Relaxed structures: amorphous SiO2/HfO2 with an oxide layer of 75% Be and 25% La

Each slab has the added oxide between SiO2 below and HfO2 above. Learned potentials melted, quenched and relaxed it. DFT then relaxed only its middle, for up to 12 steps.

A slab (Be6Hf24La2O105Si24), relaxed in r2SCAN:
161
Lattice="10.5 0 0 0 10.5 0 0 0 29" pbc="T T F"
O 4.485 0.013 5.294
O 4.401 7.62 5.356
O 4.502 2.638 5.84
O 2.312 8.982 5.934
Si 3.951 9.093 5.893
O 3.802 5.15 6.036
Si 5.057 1.201 6.291
O 6.688 1.162 6.456
Si 4.222 6.594 6.637
O 2.048 3.235 6.668
Si 3.596 3.694 6.684
O 0.42 6.954 7.071
Si 1.615 8.083 7.143
O 8.996 0.065 7.343
O 10.227 4.294 7.293
O 5.656 6.439 7.38
O 4.698 9.013 7.356
O 8.428 6.353 7.569
O 2.917 7.122 7.552
Si 7.608 0.792 7.772
O 4.47 0.941 7.808
Si 0.862 3.185 7.768
Si 9.959 5.845 7.81
O 0.916 9.347 7.944
O 0.477 1.61 7.951
Si 10.395 0.1 8.205
O 4.059 3.789 8.232
Si 6.963 6.134 8.272
Si 5.059 10.08 8.504
O 8.03 2.126 8.643
O 6.933 4.547 8.562
O 6.671 10.283 8.671
O 1.39 3.783 9.195
O 10.254 5.888 9.388
Si 7.203 3.24 9.481
O 7.054 6.965 9.686
Si 4.356 3.496 9.8
O 10.102 10.478 9.799
O 5.756 2.683 9.907
O 4.352 10 9.93
Si 0.766 4.905 10.181
O 3.775 7.59 10.196
O 4.547 5.039 10.299
O 1.976 5.766 10.722
O 1.85 9.296 10.68
O 3.366 2.731 10.799
Si 3.514 6.143 10.81
Si 3.438 9.034 10.849
O 8.038 3.34 10.896
Si 0.656 10.333 11.043
O 1.299 1.288 11.258
Si 7.481 7.162 11.265
O 10.394 4.319 11.379
O 8.499 8.318 11.674
O 8.195 5.785 11.81
Si 8.873 4.354 11.872
Si 2.471 2.113 12.028
O 6.088 7.471 12.06
O 10.305 9.938 12.341
O 3.75 6.296 12.399
O 3.858 9.182 12.389
Be 9.551 8.648 12.736
La 8.329 1.031 12.873
O 1.771 3.195 12.927
O 3.362 1.127 12.969
Si 5.211 6.621 13.121
O 8.952 3.655 13.355
O 5.964 5.252 13.369
Be 2.762 6.226 13.679
Si 3.442 10.151 13.655
O 1.522 7.035 13.775
O 6.633 1.857 13.87
Be 1.825 4.019 14.157
O 9.533 8.376 14.299
O 2.987 4.931 14.438
O 4.519 7.274 14.442
O 2.115 9.655 14.379
O 7.629 10.13 14.637
O 4.7 10.15 14.749
O 9.752 1.586 14.793
Si 9.693 3.191 14.8
O 0.573 3.965 15.153
O 6.929 7.692 15.167
Si 8.196 8.712 15.207
La 6.811 5.152 15.36
Hf 1.188 8.056 15.35
Hf 6.247 1.001 15.579
O 8.673 3.702 15.941
Be 3.322 5.121 15.927
Hf 5.039 8.466 16.015
O 10.307 6.557 16.226
O 6.206 2.874 16.441
O 4.836 5.152 16.463
Be 2.517 2.211 16.582
O 2.284 6.219 16.59
O 2.706 3.728 16.696
O 3.025 8.669 16.703
O 8.656 8.84 16.768
O 7.979 1.103 16.864
O 1.292 1.413 16.878
O 3.824 1.453 16.932
O 0.66 9.509 16.855
Hf 9.941 0.562 17.041
O 6.022 9.928 17.037
Hf 0.819 4.816 17.256
Hf 4.623 3.392 17.592
O 7.321 6.461 17.572
Hf 8.002 3.137 17.826
Hf 9.205 7.012 17.777
O 4.843 7.695 17.903
Hf 2.461 10.391 17.868
O 9.361 4.878 18.185
Hf 2.767 7.219 18.348
O 9.742 2.249 18.433
O 0.821 6.369 18.645
O 6.377 4.189 18.691
Hf 7.241 10.346 18.695
O 3.915 5.261 18.817
O 6.825 1.808 18.904
Hf 5.831 6.162 18.867
O 9.252 10.215 18.906
O 1.484 3.854 19.023
O 1.702 8.725 19.092
O 4.211 2.6 19.44
Be 4.871 8.753 19.429
O 4.04 10.144 19.43
O 1.604 0.841 19.466
O 6.534 8.593 19.636
O 9.379 7.63 19.748
Hf 0.447 2.462 20.111
O 4.041 7.565 20.157
Hf 3.145 4.148 20.414
Hf 0.039 9.469 20.523
Hf 5.87 2.42 20.638
Hf 0.149 6.017 20.622
O 6.604 6.148 20.695
O 6.682 0.389 20.77
O 2.138 5.76 20.915
Hf 3.041 0.669 21.15
O 10.231 4.093 21.197
Hf 7.903 7.712 21.232
O 10.19 0.925 21.293
O 2.289 2.597 21.323
O 4.923 4.221 21.424
O 7.711 2.8 21.488
O 1.756 9.724 21.454
O 0.669 7.635 21.702
Hf 2.76 7.793 21.706
O 8.845 9.391 21.849
O 8.967 6.134 21.938
O 4.757 1.411 21.974
Hf 8.479 1.05 22.408
Hf 5.564 5.934 22.448
O 3.877 9.525 22.406
Hf 5.797 9.976 22.387
Hf 8.603 4.176 22.623
O 6.362 8.004 22.558
O 3.81 6.665 22.95
O 6.949 4.935 23.422
O 9.202 2.521 23.527
O 7.037 0.357 23.578

A slab (Be6Hf24La2O105Si24), relaxed in r2SCAN:
161
Lattice="10.5 0 0 0 10.5 0 0 0 28" pbc="T T F"
O 0.985 2.749 5.296
O 1.237 5.369 5.423
O 4.037 5.784 5.494
O 2.299 7.861 5.648
O 2.121 0.061 5.67
O 10.129 0.573 5.671
O 9.185 4.072 5.879
Si 1.067 1.28 6.005
Si 0.334 4.105 5.994
O 6.572 4.59 5.982
Si 2.515 6.272 5.971
O 6.233 7.219 6.042
O 8.583 8.67 5.976
O 7.373 2.01 6.058
Si 5.492 5.781 6.308
Si 7.741 3.559 6.51
Si 1.964 9.177 6.545
O 6.373 9.893 6.515
Si 9.562 9.841 6.584
Si 7.108 8.425 6.675
Si 7.122 0.737 7.073
O 0.416 9.106 7.095
O 8.574 0.166 7.601
O 1.441 1.63 7.574
O 0.587 4.054 7.594
O 2.531 6.176 7.589
O 5.068 5.57 7.869
O 2.905 9.26 7.871
O 3.155 3.699 8.139
O 7.752 3.458 8.166
O 7.347 8.009 8.234
O 6.284 1.317 8.33
Si 1.657 3.068 8.311
Si 3.575 5.255 8.423
Si 6.853 2.564 9.22
Si 2.75 9.448 9.437
Si 7.929 7.772 9.718
O 9.522 8.105 9.823
O 1.314 3.162 9.902
O 5.615 3.329 9.851
O 3.375 0.305 10
O 3.442 5.585 9.992
O 7.869 6.158 10.031
O 1.231 9.356 9.986
O 3.577 8.204 10.106
O 7.874 1.999 10.376
Si 0.328 8.238 10.72
O 1.298 6.899 10.791
Si 2.913 6.881 10.752
O 7.145 8.576 10.86
Be 4.765 3.263 11.048
Si 3.021 0.701 11.547
Si 1.009 2.841 11.478
Si 7.624 5.67 11.54
O 1.52 1.304 11.614
O 4.108 1.923 11.784
Si 8.309 2.669 11.792
O 9.927 2.925 11.821
O 7.52 4.106 11.765
Be 6.381 8.033 12.005
O 4.489 4.359 12.103
O 6.256 6.445 12.053
O 3.526 7.008 12.292
O 0.056 8.536 12.286
O 8.84 6.149 12.514
Be 3.96 8.613 12.511
O 3.096 9.855 12.473
O 1.855 3.78 12.561
Be 4.907 5.787 12.582
O 5.431 8.78 13.031
O 7.792 1.939 13.114
Hf 3.685 3.056 13.485
Be 6.519 1.927 13.921
Si 10.429 8.725 13.879
O 2.539 1.534 13.998
Si 8.947 6.167 14.137
O 5.56 0.752 14.182
O 4.861 5.822 14.159
La 2.131 5.908 14.201
O 5.747 3.337 14.344
O 0.241 10.221 14.312
O 9.117 7.83 14.379
Si 5.498 9.677 14.457
O 10.273 5.362 14.633
O 7.528 5.528 14.741
O 1.122 7.981 14.815
Si 5.994 4.912 14.87
Hf 2.159 0.047 15.091
O 3.031 3.974 15.209
O 4.046 9.237 15.228
O 6.76 9.187 15.341
La 0.304 3.138 16.055
O 1.006 1.032 16.447
O 5.53 4.813 16.422
O 3.491 1.202 16.483
O 2.275 6.593 16.755
O 9.138 6.901 16.814
O 8.811 2.245 16.933
Hf 4.115 3.159 16.89
Hf 7.612 8.383 16.944
O 5.723 7.421 16.994
Hf 0.473 7.942 16.971
O 5.994 2.293 17.109
Hf 3.839 8.251 17.202
O 1.985 9.337 17.22
O 9.6 9.41 17.287
O 2.17 3.314 17.608
Be 7.437 2.867 17.651
O 0.19 4.687 17.884
Hf 2.279 0.872 18.12
O 7.492 4.467 18.149
O 7.273 9.98 18.057
Hf 9.159 0.729 18.203
Hf 5.747 5.793 18.262
O 4.284 9.804 18.263
Hf 5.693 0.741 18.373
O 4.109 4.562 18.432
Hf 2.17 5.303 18.389
Hf 9.071 5.664 18.415
O 3.904 7.01 18.813
O 0.509 7.068 18.788
O 7.476 7.081 18.799
O 0.422 1.507 18.854
O 7.504 1.837 18.934
O 3.978 1.881 18.86
O 2.206 0.601 20.466
O 5.715 0.604 20.464
O 9.216 0.604 20.46
O 2.204 5.853 20.468
O 5.713 5.858 20.464
O 9.21 5.857 20.471
O 2.208 3.125 20.666
O 5.711 3.129 20.656
O 9.21 3.131 20.658
O 2.219 8.378 20.663
O 5.718 8.381 20.655
O 9.221 8.379 20.663
Hf 0.457 2.011 20.949
Hf 7.463 2.013 20.945
Hf 3.967 7.264 20.95
Hf 3.961 2.013 20.952
Hf 0.467 7.261 20.956
Hf 7.467 7.264 20.951
Hf 5.712 4.598 22.046
Hf 5.72 9.846 22.047
Hf 9.22 9.849 22.047
Hf 2.209 4.596 22.052
Hf 9.21 4.597 22.051
Hf 2.219 9.847 22.052
O 0.462 0.635 22.421
O 3.964 0.638 22.42
O 7.472 0.638 22.415
O 0.461 5.886 22.428
O 3.96 5.888 22.418
O 7.458 5.89 22.423
O 0.456 3.444 22.478
O 3.963 3.448 22.477
O 7.459 3.447 22.474
O 0.472 8.694 22.484
O 3.974 8.696 22.478
O 7.467 8.697 22.476

A slab (Be6Hf24La2O105Si24), relaxed in r2SCAN:
161
Lattice="10.5 0 0 0 10.5 0 0 0 28" pbc="T T F"
O 5.09 1.649 5.213
O 2.459 2.173 5.228
O 3.092 10.142 5.195
O 7.808 2.2 5.477
O 2.63 7.328 5.502
Si 3.602 1.123 5.698
O 6.095 4.151 5.739
O 10.441 2.784 5.792
Si 6.279 2.517 5.929
O 2.141 4.635 5.886
O 0.182 6.115 5.948
O 9.418 0.23 5.956
Si 3.26 8.761 6.045
Si 1.507 3.139 6.125
Si 9.194 1.832 6.254
Si 1.749 6.162 6.278
O 4.846 8.746 6.269
O 8.343 5.433 6.385
O 9.32 8.074 6.512
Si 6.777 5.261 6.729
O 6.265 6.781 6.685
O 7.219 9.412 6.807
Si 9.443 6.507 6.884
Si 8.832 9.543 6.908
Si 6.088 8.315 7.175
O 3.617 1.126 7.329
O 6.202 2.205 7.528
O 2.619 8.9 7.523
O 1.699 2.822 7.72
O 8.988 1.961 7.879
O 1.749 6.509 7.886
O 6.53 4.688 8.229
Si 3.077 2.262 8.356
O 9.324 9.931 8.407
O 4.138 3.494 8.456
O 9.465 6.393 8.515
Si 5.746 3.326 8.606
Si 2.61 7.685 8.598
O 5.972 8.357 8.808
O 3.969 6.852 8.911
Si 9.193 0.9 9.058
O 2.742 1.565 9.725
O 7.79 1.083 9.864
Si 5.057 7.62 9.903
O 2.025 8.209 10.048
O 10.391 1.147 10.063
O 5.85 2.806 10.13
Si 9.606 6.101 10.1
O 0.228 4.974 10.526
O 8.183 5.537 10.684
O 9.796 7.58 10.776
O 4.356 8.816 10.763
O 5.828 6.636 10.946
Si 2.501 1.468 11.283
Si 2.813 8.886 11.331
Si 7.846 0.809 11.427
Be 10.316 1.723 11.423
Si 5.367 2.49 11.642
O 8.182 9.744 11.566
O 2.231 10.407 11.621
O 1.201 2.505 11.735
Si 7.174 6.201 11.748
Si 0.889 4.296 11.886
O 3.896 1.872 11.958
Si 9.107 8.467 11.951
O 6.472 1.333 12.162
O 2.336 4.858 12.186
O 9.025 1.608 12.251
O 5.394 3.857 12.432
O 7.888 7.498 12.475
O 2.868 8.185 12.795
O 10.322 4.422 13.074
O 10.158 8.865 13.066
O 7.12 5.442 13.193
Be 6.415 4.12 13.482
La 3.081 5.654 14.107
Be 7.61 6.834 14.113
Be 2.965 9.017 14.103
O 6.228 7.466 14.536
La 8.015 1.375 14.566
O 6.55 3.23 14.694
O 9.041 6.774 14.806
O 1.116 6.613 14.854
O 1.801 9.623 14.854
Hf 10.269 5.022 15.025
Hf 0.001 8.408 14.998
O 4.145 9.025 15.174
O 1.559 3.993 15.303
O 6.629 10.103 15.268
Si 5.762 8.744 15.364
O 9.169 3.189 15.547
O 9.205 9.89 15.631
O 4.235 4.168 15.653
Be 5.757 3.972 15.758
Hf 2.773 3.378 16.814
Hf 2.679 9.856 16.772
O 6.604 4.645 16.897
O 0.93 8.653 16.905
O 1.841 1.42 16.955
O 6.147 8.416 16.956
O 7.335 1.546 17.125
O 9.728 5.153 17.139
Hf 7.942 9.75 17.219
Hf 8.288 3.488 17.296
O 2.221 5.224 17.478
O 4.357 0.294 17.616
O 3.352 8.198 17.747
O 8.831 8.132 17.909
O 4.47 3.123 18.124
Be 2.744 6.683 18.143
O 9.578 0.048 18.326
Hf 5.716 1.423 18.473
Hf 0.55 1.417 18.559
O 9.756 3.038 18.574
Hf 0.552 4.869 18.581
Hf 5.565 4.854 18.639
Hf 0.051 8.658 18.632
Hf 5.218 8.084 18.675
O 4.157 6.269 18.766
O 1.717 3.184 18.987
O 6.671 10.103 19.02
O 1.59 10.174 19.048
O 6.904 3.251 19.11
O 6.621 6.637 19.106
O 1.31 6.807 19.066
O 0.364 1.431 20.709
O 5.613 1.426 20.721
O 0.359 4.927 20.709
O 5.609 4.921 20.723
O 0.361 8.428 20.711
O 5.61 8.417 20.722
O 2.893 1.426 20.905
O 8.142 1.424 20.915
O 2.889 4.93 20.907
O 8.136 4.921 20.923
O 2.891 8.428 20.907
O 8.139 8.423 20.918
Hf 1.776 3.177 21.188
Hf 7.025 3.171 21.209
Hf 1.774 6.678 21.191
Hf 7.025 6.672 21.209
Hf 1.776 10.178 21.191
Hf 7.028 10.173 21.205
Hf 4.359 1.424 22.302
Hf 9.617 1.425 22.3
Hf 4.358 4.925 22.303
Hf 9.616 4.922 22.301
Hf 4.358 8.424 22.303
Hf 9.615 8.424 22.301
O 0.412 3.177 22.667
O 3.212 3.177 22.718
O 5.655 3.171 22.682
O 8.469 3.171 22.734
O 0.411 6.675 22.668
O 3.212 6.678 22.722
O 5.655 6.67 22.682
O 8.47 6.675 22.731
O 0.41 10.18 22.666
O 3.211 10.176 22.725
O 5.654 10.174 22.672
O 8.469 10.176 22.731

A slab (Be6Hf24La2O105Si24), relaxed in r2SCAN:
161
Lattice="10.5 0 0 0 10.5 0 0 0 28" pbc="T T F"
O 4.387 8.602 5.261
O 2.157 7.042 5.401
O 7.006 9.18 5.426
O 1.742 9.541 5.479
O 4.971 0.527 5.671
O 9.665 8.575 5.688
Si 2.89 8.423 5.836
Si 5.517 9.542 5.978
O 5.868 2.868 6.115
O 2.182 4.626 6.14
O 10.315 5.756 6.081
O 10.125 0.453 6.208
O 7.888 6.806 6.184
O 8.047 4.34 6.285
Si 8.16 8.385 6.26
Si 0.329 9.527 6.298
O 3.144 2.26 6.424
Si 1.388 6 6.378
Si 4.702 1.822 6.582
O 0.4 2.81 6.599
Si 8.85 5.644 6.749
Si 1.938 3.24 6.903
Si 7.188 3.207 7.007
Si 9.874 1.693 7.18
O 8.286 2.009 7.163
O 3.113 8.473 7.453
O 5.635 9.435 7.591
O 0.643 9.047 7.836
O 1.496 6.551 7.91
O 8.072 8.752 7.854
O 4.987 1.571 8.175
O 8.966 5.626 8.373
Si 1.843 8.073 8.377
O 1.97 3.516 8.488
O 6.578 3.609 8.477
O 10.328 1.296 8.665
Si 6.776 9.222 8.718
Si 5.473 2.729 9.22
O 4.347 3.8 9.549
O 6.259 7.994 9.714
O 6.832 10.482 9.654
Si 2.764 3.879 9.894
Si 9.002 6.146 9.901
O 2.161 8.055 9.938
Si 10.16 1.184 10.243
O 2.471 5.433 10.364
O 9.409 7.635 10.353
O 7.515 5.836 10.51
O 6.257 2.236 10.576
O 9.954 5.074 10.624
O 0.808 0.125 10.727
O 8.721 0.921 10.899
O 0.086 2.61 10.872
Si 6.374 6.944 10.935
Si 7.095 0.839 10.991
O 2.587 2.827 11.07
Si 2.184 6.854 11.056
O 5.202 5.877 11.327
Be 10.276 7.937 11.557
Si 9.973 3.903 11.697
Be 1.42 2.662 12.002
O 0.899 7.028 11.962
O 3.462 7.357 12.065
La 6.57 4.178 12.337
Si 1.174 10.395 12.285
O 6.531 0.478 12.422
O 8.636 3.513 12.417
O 6.823 7.549 12.373
Be 4.21 5.99 12.593
O 2.595 9.699 12.623
O 0.74 4.011 12.664
O 10.386 9.322 12.653
O 1.156 1.356 12.992
O 3.052 5.133 13.217
O 4.943 2.956 13.334
Si 3.327 8.407 13.342
Be 1.627 4.727 13.71
O 5.281 5.777 14.043
O 4.798 8.726 13.954
O 9.023 0.499 14.14
Si 9.566 9.495 14.126
La 5.12 0.77 14.243
Hf 6.632 7.422 14.332
O 2.389 7.739 14.43
O 8.418 8.442 14.384
Be 1.548 1.815 14.55
O 2.138 3.309 14.608
Hf 4.091 4.12 14.667
O 7.886 5.793 14.686
O 0.917 5.54 15.021
O 2.541 0.729 15.116
O 0.321 9.359 15.207
O 7.802 3.23 15.482
O 0.127 2.264 15.608
Be 1.795 10.029 15.597
Hf 8.687 1.47 15.772
O 4.825 2.546 15.795
Si 7.936 4.777 15.929
Hf 1.111 7.418 15.917
O 6.898 0.381 16.123
Hf 0.913 3.946 16.27
O 6.343 8.049 16.616
O 2.325 9.007 16.645
O 2.98 4.166 16.7
O 9.416 4.796 16.794
O 6.725 5.204 16.922
O 9.936 7.663 17.279
O 9.345 0.553 17.415
Hf 3.789 2.248 17.427
O 1.56 6.365 17.593
Hf 6.306 9.78 17.704
O 4.716 0.529 17.751
O 2.2 1.167 17.93
Hf 6.424 6.681 18.186
Hf 9.779 9.427 18.293
Hf 2.946 9.889 18.33
Hf 2.994 5.176 18.449
Hf 10.013 5.845 18.438
O 0.926 4.128 18.542
O 4.557 6.236 18.458
O 4.725 8.811 18.792
O 7.876 8.923 18.783
O 4.289 3.497 18.853
O 8.194 6.167 18.932
O 1.133 9.007 18.931
O 2.82 4.878 20.461
O 6.322 4.875 20.46
O 9.82 4.878 20.459
O 2.827 10.124 20.456
O 6.322 10.127 20.458
O 9.828 10.129 20.455
O 2.824 2.35 20.647
O 6.325 7.597 20.648
O 6.319 2.349 20.651
O 9.821 2.352 20.653
O 2.821 7.599 20.657
O 9.818 7.601 20.654
Hf 1.072 3.467 20.939
Hf 4.57 3.469 20.942
Hf 8.07 3.467 20.942
Hf 1.071 8.715 20.939
Hf 4.574 8.715 20.94
Hf 8.071 8.717 20.939
Hf 2.824 0.879 22.038
Hf 6.32 0.882 22.042
Hf 9.823 0.88 22.04
Hf 2.818 6.129 22.047
Hf 6.322 6.131 22.044
Hf 9.816 6.13 22.045
O 1.069 4.834 22.415
O 4.568 4.837 22.416
O 8.069 4.837 22.415
O 1.076 10.084 22.41
O 4.575 10.087 22.413
O 8.075 10.09 22.407
O 1.075 2.026 22.463
O 4.569 2.03 22.469
O 8.069 2.03 22.469
O 1.065 7.276 22.469
O 4.574 7.278 22.467
O 8.067 7.282 22.474

A slab (Be6Hf24La2O105Si24), relaxed in r2SCAN:
161
Lattice="10.5 0 0 0 10.5 0 0 0 28" pbc="T T F"
O 2.104 0.169 5.42
O 1.002 2.716 5.357
O 2.278 7.878 5.379
O 9.487 4.816 5.474
O 1.642 5.239 5.486
O 3.65 2.209 5.622
O 10.461 9.365 5.681
Si 0.465 4.179 5.899
Si 2.14 1.703 5.972
Si 1.547 9.244 5.961
O 7.857 9.764 6.028
O 6.905 5.936 6.122
O 4.192 6.049 6.064
Si 2.596 6.413 6.084
O 9.032 7.354 6.065
O 5.622 3.816 6.221
Si 8.516 5.862 6.335
O 6.033 1.217 6.394
Si 9.152 8.893 6.493
Si 4.952 2.414 6.57
Si 5.515 5.344 6.737
Si 6.982 0.121 7.096
O 0.287 3.91 7.489
O 2.01 1.713 7.608
O 2.138 6.531 7.639
O 1.738 9.137 7.564
O 8.753 5.523 7.899
O 6.092 9.52 7.926
O 8.085 0.843 8.079
O 4.447 2.524 8.12
O 9.304 9.105 8.128
O 5.449 5.414 8.373
O 3.814 0.083 8.488
Si 2.284 7.912 8.461
Si 3.244 1.565 8.65
Si 9.769 4.477 8.589
O 3.886 8.082 8.71
Si 4.805 9.402 8.897
Si 8.821 10.302 9.133
O 0.255 5.415 9.473
O 9.033 3.432 9.6
O 1.301 7.799 9.69
O 10.044 0.445 10.027
Si 5.628 5.351 9.988
O 3.027 2.092 10.189
O 7.759 9.762 10.178
O 4.306 4.526 10.539
O 6.984 4.639 10.525
O 5.095 9.415 10.52
O 5.762 6.855 10.575
Si 8.325 3.874 11.03
Si 0.568 5.23 11.001
Si 3.215 3.471 11.096
O 1.721 4.114 11.271
Si 1.141 8.076 11.26
Si 5.547 8.151 11.517
Si 10.091 0.002 11.618
O 10.287 8.86 11.627
O 2.364 8.994 11.628
O 9.631 4.751 11.691
Be 7.718 9.851 11.663
O 0.978 6.538 11.858
O 7.96 2.879 12.22
O 8.725 0.196 12.448
O 0.763 0.759 12.446
O 6.817 8.808 12.363
O 3.677 2.902 12.562
O 4.446 7.849 12.614
La 3.347 0.055 12.683
Be 7.209 8.531 13.912
La 0.13 4.659 14.04
O 2.589 4.854 14.035
Si 3.124 3.34 14.097
Be 4.427 8.077 14.1
O 6.172 1.295 14.155
O 7.049 7.069 14.201
O 1.823 2.389 14.272
Hf 7.676 2.626 14.258
O 8.039 4.625 14.28
O 4.74 9.58 14.422
O 2.008 9.788 14.431
Hf 0.588 0.755 14.509
O 9.523 2.214 14.917
O 1.209 6.901 14.871
Be 2.619 6.119 15.009
O 7.275 9.575 15.038
Si 7.791 6.009 15.11
O 3.963 6.995 15.095
Be 1.146 8.603 15.135
Si 5.948 10.46 15.063
O 4.228 3.039 15.202
O 10.209 9.564 15.255
O 9.284 6.395 15.587
O 6.981 3.099 16.223
O 0.32 4.316 16.241
O 5.408 0.519 16.547
O 6.866 5.844 16.457
O 2.456 5.539 16.626
O 1.005 1.077 16.659
Hf 0.424 6.331 16.772
Hf 4.919 6.56 16.766
O 1.266 8.326 16.835
Hf 5.198 2.565 16.902
O 5.544 8.411 17.067
Hf 9.921 2.725 17.217
Hf 10.037 9.869 17.221
O 8.991 0.968 17.507
O 4.822 4.66 17.514
Be 5.066 9.887 17.691
O 8.972 8.293 17.782
O 3.367 2.717 18.046
O 8.922 4.19 18.067
O 3.478 10.013 18.136
Hf 7.056 4.555 18.256
Hf 2.135 1.188 18.354
Hf 2.912 4.802 18.387
Hf 7.121 8.275 18.404
O 3.713 6.792 18.456
Hf 2.402 8.325 18.474
O 1.082 6.39 18.741
O 0.8 2.766 18.755
O 6.098 2.907 18.79
O 6.371 6.451 18.841
O 0.906 9.934 18.845
O 6.119 9.907 18.884
O 2.109 1.19 20.48
O 7.356 1.186 20.468
O 2.112 4.687 20.487
O 7.359 4.693 20.47
O 2.109 8.183 20.48
O 7.357 8.184 20.475
O 4.829 1.178 20.668
O 10.085 1.188 20.67
O 4.835 4.681 20.677
O 10.086 4.685 20.674
O 4.833 8.179 20.674
O 10.084 8.186 20.668
Hf 0.703 2.936 20.968
Hf 5.946 2.93 20.952
Hf 0.703 6.436 20.965
Hf 5.952 6.431 20.962
Hf 0.701 9.935 20.959
Hf 5.947 9.931 20.957
Hf 3.365 1.177 22.065
Hf 8.612 1.185 22.054
Hf 3.368 4.678 22.07
Hf 8.613 4.685 22.057
Hf 3.365 8.177 22.065
Hf 8.616 8.185 22.057
O 2.073 2.93 22.443
O 7.321 2.937 22.419
O 2.073 6.437 22.442
O 7.322 6.436 22.436
O 2.073 9.935 22.431
O 7.321 9.941 22.426
O 4.517 2.925 22.487
O 9.761 2.934 22.489
O 4.517 6.427 22.492
O 9.762 6.437 22.483
O 4.516 9.927 22.49
O 9.762 9.935 22.483

A slab (Be6Hf24La2O105Si24), relaxed in r2SCAN:
161
Lattice="10.5 0 0 0 10.5 0 0 0 28" pbc="T T F"
O 3.56 4.599 5.17
O 1.228 3.155 5.373
O 6.222 5.467 5.424
O 5.62 2.829 5.496
O 1.014 5.761 5.523
O 0.452 0.403 5.767
Si 5.069 4.354 5.816
Si 2.032 4.522 5.822
O 8.871 6.285 5.838
O 6.392 0.08 5.881
O 6.923 8.059 5.945
O 0.21 8.219 6.028
Si 7.275 6.494 6.179
Si 0.953 1.858 6.334
Si 10.4 6.647 6.324
Si 6.131 1.59 6.448
Si 10.399 9.663 6.7
Si 7.186 9.444 6.76
O 2.431 1.623 6.943
O 8.786 9.761 6.87
O 7.603 1.926 7.007
O 10.278 2.245 7.388
O 4.848 4.446 7.423
O 2.263 4.556 7.434
O 5.017 1.381 7.602
O 8.531 4.134 7.763
O 7.056 6.276 7.771
Si 8.781 2.547 7.895
O 0.083 6.417 7.934
Si 3.51 1.493 8.136
O 0.661 9.747 8.146
O 6.623 9.384 8.295
Si 3.548 4.322 8.393
Si 7.683 5.137 8.701
O 3.064 0.186 8.945
O 3.448 2.837 9.04
O 8.394 1.955 9.357
Si 1.489 10.479 9.352
Si 10.215 6.411 9.527
O 0.836 1.458 9.742
O 3.814 5.245 9.693
O 8.706 5.903 9.668
O 7.025 4.133 9.822
Si 6.569 9.415 9.893
O 0.811 5.406 10.149
O 5.867 7.975 10.267
O 5.824 0.196 10.442
Si 8.015 3.01 10.553
O 10.074 7.68 10.552
O 8.07 9.313 10.588
O 1.525 9.671 10.761
O 9.595 3.277 10.983
Si 0.33 2.247 11.075
Si 4.045 5.006 11.31
Si 8.81 8.184 11.474
O 1.462 3.33 11.633
O 4.129 3.455 11.749
Si 1.206 5.017 11.664
Si 6.004 7.362 11.748
O 5.26 5.938 11.842
O 7.315 2.584 11.894
O 2.68 5.587 12.013
Si 1.644 0.032 12.143
O 2.86 1.075 12.091
O 7.626 7.14 12.057
O 0.248 1.005 12.172
La 5.341 1.353 12.252
Be 2.823 2.717 12.428
O 5.427 8.541 12.716
O 0.183 5.484 12.77
O 9.323 8.656 12.949
O 1.409 9.601 13.443
Be 7.777 2.388 13.488
O 8.166 0.869 13.626
O 2.815 2.825 13.961
Hf 9.73 10.481 14.113
O 8.737 3.483 14.22
Be 0.532 5.547 14.216
O 6.415 2.712 14.346
Si 5.398 9.039 14.29
O 5.391 0.168 14.37
Hf 8.504 7.53 14.675
O 3.951 8.451 14.796
Be 7.367 3.993 14.928
O 6.786 8.445 14.88
O 0.344 1.456 14.987
O 7.348 5.739 15.038
O 0.452 6.849 15.032
Hf 2.025 8.454 15.083
Be 5.834 1.528 15.194
O 0.923 4.357 15.167
Si 2.433 3.612 15.264
O 9.413 9.085 15.484
O 3.436 4.786 15.701
Be 1.581 1.078 15.805
Hf 9.633 2.979 15.907
O 1.867 10.085 16.149
O 2.162 2.444 16.475
O 8.882 1.298 16.62
O 5.423 1.734 16.614
O 7.798 3.824 16.587
O 8.986 6.723 16.827
O 2.257 7.287 16.801
O 5.548 7.056 16.937
Hf 7.118 5.634 17.061
Hf 0.602 5.913 17.118
Hf 3.898 5.896 17.335
O 10.464 4.025 17.514
O 5.42 4.55 17.829
O 2.234 4.916 18.116
O 4.316 9.747 18.214
Hf 5.481 2.543 18.287
O 7.506 9.436 18.344
Hf 8.875 0.655 18.395
O 10.182 9.581 18.379
Hf 1.741 2.996 18.495
Hf 8.982 8.017 18.484
Hf 5.619 8.418 18.511
La 2.156 9.22 18.475
O 0.217 6.891 18.848
O 0.265 1.647 18.939
O 3.576 2.083 18.913
O 7.294 6.809 18.92
O 7.187 1.664 19.002
O 3.905 7.117 18.993
O 1.975 2.986 20.625
O 5.478 2.99 20.622
O 8.969 2.992 20.626
O 1.991 8.235 20.618
O 5.484 8.239 20.618
O 8.977 8.24 20.624
O 1.98 0.46 20.814
O 5.484 0.463 20.813
O 8.982 0.462 20.816
O 1.983 5.708 20.817
O 5.484 5.71 20.82
O 8.983 5.714 20.828
Hf 0.231 1.576 21.107
Hf 3.732 1.577 21.102
Hf 7.231 1.582 21.105
Hf 0.236 6.823 21.107
Hf 3.735 6.826 21.104
Hf 7.232 6.83 21.11
Hf 1.981 4.24 22.21
Hf 5.48 4.24 22.21
Hf 8.979 4.241 22.214
Hf 1.986 9.488 22.203
Hf 5.484 9.491 22.202
Hf 8.983 9.493 22.207
O 0.233 0.135 22.633
O 3.733 0.139 22.627
O 7.235 0.142 22.63
O 0.225 2.944 22.58
O 3.73 2.946 22.577
O 7.224 2.948 22.583
O 0.235 5.386 22.64
O 3.729 5.389 22.635
O 7.23 5.391 22.639
O 0.24 8.194 22.574
O 3.739 8.197 22.575
O 7.229 8.199 22.582
